Relaxed structures: In0.875Ga0.125As/In0.6875Al0.3125As0.125P0.875 on In0.75Al0.25As(001)

Each layer is strained to the substrate's lattice, and an alloy is one quasirandom cell.

Bulk In0.6875Al0.3125As0.125P0.875, strained in its (001) plane (5 Al, 2 As, 11 In and 14 P atoms), relaxed in r2SCAN+rVV10:
32
Lattice="8.4584 0 0 0 8.4584 0 0 0 11.0695" pbc="T T T"
In 0.009 0.039 0.696
In 4.223 0.078 0.738
In 4.23 4.141 0.738
In 0.001 4.186 0.693
P 6.346 0.007 2.121
P 2.117 0.123 2.176
P 2.104 4.108 2.206
P 6.355 4.221 2.152
Al 2.122 2.091 3.537
In 2.132 6.368 3.532
In 6.331 2.098 3.564
In 6.323 6.361 3.553
P 0.109 2.003 4.841
P 4.116 2.108 4.925
P 4.229 6.353 5.036
P 8.455 6.455 4.954
Al 0.008 0.041 6.207
Al 4.219 0.034 6.22
In 0.037 4.192 6.183
Al 4.182 4.201 6.192
P 2.109 0.008 7.418
P 6.348 0.121 7.47
P 2.212 4.226 7.511
As 6.245 4.118 7.562
In 2.132 2.092 8.908
Al 6.334 2.054 8.93
In 2.092 6.369 8.883
In 6.37 6.408 8.905
P 8.364 2.106 10.239
P 4.332 2.093 10.264
P 0.017 6.347 10.364
As 4.215 6.352 10.395

A superlattice of the two layers (6 Al, 26 As, 3 Ga, 39 In and 22 P atoms), relaxed in r2SCAN:
96
Lattice="8.4584 0 0 0 8.4584 0 0 0 34.8787" pbc="T T T"
In 0.038 0.022 0.765
In 4.19 0.024 0.762
In 0.033 4.21 0.789
Ga 4.191 4.207 0.761
As 6.342 0.02 2.246
As 6.237 4.202 2.169
As 2.115 0.013 2.34
As 2.218 4.214 2.256
In 6.323 6.321 3.731
In 6.323 2.133 3.786
In 2.134 6.321 3.811
In 2.134 2.136 3.866
As 4.252 6.344 5.331
As 8.435 6.333 5.297
As 4.263 2.113 5.393
As 8.425 2.122 5.359
In 4.262 4.255 6.895
In 8.424 4.253 6.883
In 4.26 8.431 6.899
In 8.424 8.431 6.889
As 2.121 0.001 8.398
As 2.112 4.231 8.373
As 6.345 4.328 8.481
As 6.332 8.356 8.506
In 2.138 2.131 9.926
In 6.327 2.127 9.929
In 2.134 6.33 9.92
Ga 6.328 6.326 9.93
As 8.361 6.348 11.32
As 0.002 2.109 11.425
As 4.328 6.256 11.406
As 4.235 2.21 11.508
Ga 4.261 4.259 12.89
In 8.436 4.26 12.897
In 4.258 8.434 12.913
In 8.431 8.427 12.914
As 2.218 4.265 14.296
As 6.248 4.252 14.365
As 2.115 8.434 14.412
As 6.344 8.444 14.485
In 2.133 2.153 15.871
In 6.329 2.154 15.94
In 2.134 6.314 15.937
In 6.325 6.311 16.002
As 0.022 2.151 17.433
As 4.209 2.141 17.46
As 0.029 6.315 17.499
As 4.2 6.321 17.53
In 0.033 0.028 18.983
In 4.2 0.028 18.986
In 0.036 4.206 19.058
In 4.193 4.203 19.067
P 6.335 0.004 20.371
P 6.345 4.23 20.448
P 2.128 0.105 20.481
P 2.112 4.133 20.575
Al 2.131 2.081 21.842
In 6.319 2.09 21.836
In 6.322 6.374 21.841
In 2.132 6.385 21.879
P 0.1 1.998 23.12
P 4.121 2.104 23.224
P 4.243 6.357 23.348
P 8.44 6.458 23.262
Al 0.001 0.045 24.495
Al 4.225 0.035 24.516
In 0.029 4.184 24.475
Al 4.186 4.199 24.49
P 2.107 0.007 25.693
P 6.349 0.123 25.755
P 2.209 4.224 25.802
As 6.245 4.114 25.865
Al 6.335 2.039 27.216
In 2.132 2.081 27.188
In 2.092 6.378 27.167
In 6.37 6.417 27.191
P 4.332 2.068 28.54
P 8.364 2.083 28.517
P 0.018 6.364 28.647
As 4.215 6.371 28.678
In 4.234 4.134 30.041
In 8.456 4.181 29.999
In 0.009 0.041 30.082
In 4.224 0.081 30.126
P 6.355 4.215 31.445
P 6.346 0.008 31.526
P 2.106 4.093 31.477
P 2.118 0.127 31.575
In 2.131 6.306 32.836
Al 2.119 2.147 32.881
In 6.339 2.143 32.916
In 6.324 6.311 32.894
P 0.118 2.128 34.192
P 4.114 2.223 34.254
P 4.207 6.234 34.339
P 0.017 6.334 34.26
